Relaxed structures: Al0.3125Ga0.6875As0.125P0.875/AlP on GaP(001)

Each layer is strained to the substrate's lattice, and an alloy is one quasirandom cell.

A superlattice of the two layers (Al33As3Ga15P45), relaxed in r2SCAN:
96
Lattice="7.6863 0 0 0 7.6863 0 0 0 32.9761" pbc="T T T"
Al 0 0.008 0.678
Ga 0.002 3.831 0.67
Ga 3.84 3.844 0.687
Ga 3.845 7.685 0.694
P 5.773 3.831 2.034
P 1.912 0.011 2.056
P 5.774 0.009 2.055
P 1.911 3.833 2.052
Al 1.919 1.924 3.442
Al 5.766 1.931 3.43
Ga 5.804 5.75 3.387
Al 1.877 5.763 3.397
P 3.85 1.936 4.803
P 7.679 1.931 4.806
As 3.845 5.759 4.802
P 7.678 5.756 4.804
Al 3.891 0.046 6.189
Ga 7.644 0 6.16
Ga 3.846 3.808 6.232
Ga 7.683 3.843 6.194
As 1.919 0.003 7.578
P 5.773 0.007 7.582
P 1.914 3.837 7.578
P 5.772 3.838 7.577
Ga 5.773 1.928 8.949
Ga 5.766 5.76 8.941
Ga 1.912 1.964 8.988
Ga 1.92 5.72 8.981
P 3.853 1.931 10.325
P 7.675 1.929 10.329
P 3.853 5.756 10.324
P 7.676 5.755 10.327
Al 7.685 0.004 11.679
Ga 3.856 3.845 11.7
Ga 7.674 3.837 11.692
Ga 3.846 7.685 11.683
P 1.916 0.01 13.047
P 5.771 0.009 13.052
P 1.916 3.836 13.051
P 5.77 3.834 13.073
Al 1.922 1.922 14.436
Al 5.764 1.916 14.447
Al 1.881 5.766 14.396
Ga 5.802 5.768 14.408
P 0.003 1.92 15.814
P 3.841 1.921 15.817
P 0.004 5.767 15.815
As 3.836 5.765 15.819
Al 0.001 0.002 17.191
Al 3.844 0.041 17.231
Al 0 3.841 17.188
Al 3.844 3.802 17.23
P 1.912 0.007 18.583
P 5.776 0.008 18.582
P 1.911 3.837 18.581
P 5.776 3.836 18.581
Al 1.921 5.764 19.947
Al 5.766 5.765 19.946
Al 1.912 1.922 19.96
Al 5.775 1.922 19.96
P 0 1.922 21.339
P 3.843 1.922 21.321
P 0 5.765 21.322
P 3.844 5.765 21.318
Al 3.843 -0.001 22.693
Al 0 3.847 22.7
Al 3.843 3.844 22.693
Al 0 7.683 22.699
P 1.923 3.844 24.068
P 5.763 3.844 24.068
P 1.923 7.685 24.068
P 5.763 7.685 24.068
Al 1.922 1.921 25.439
Al 5.765 1.921 25.438
Al 1.922 5.765 25.44
Al 5.764 5.765 25.44
P 0 1.922 26.811
P 3.843 1.921 26.81
P 0 5.764 26.811
P 3.843 5.765 26.809
Al 0 0 28.183
Al 0 3.843 28.184
Al 3.843 3.844 28.18
Al 3.843 7.685 28.18
P 1.924 3.844 29.553
P 5.762 3.845 29.553
P 1.923 7.684 29.552
P 5.763 7.684 29.554
Al 1.926 1.921 30.92
Al 5.76 1.922 30.921
Al 1.922 5.764 30.926
Al 5.764 5.763 30.928
P 0 1.917 32.274
P 3.842 1.92 32.295
P 0.001 5.766 32.293
P 3.841 5.766 32.296
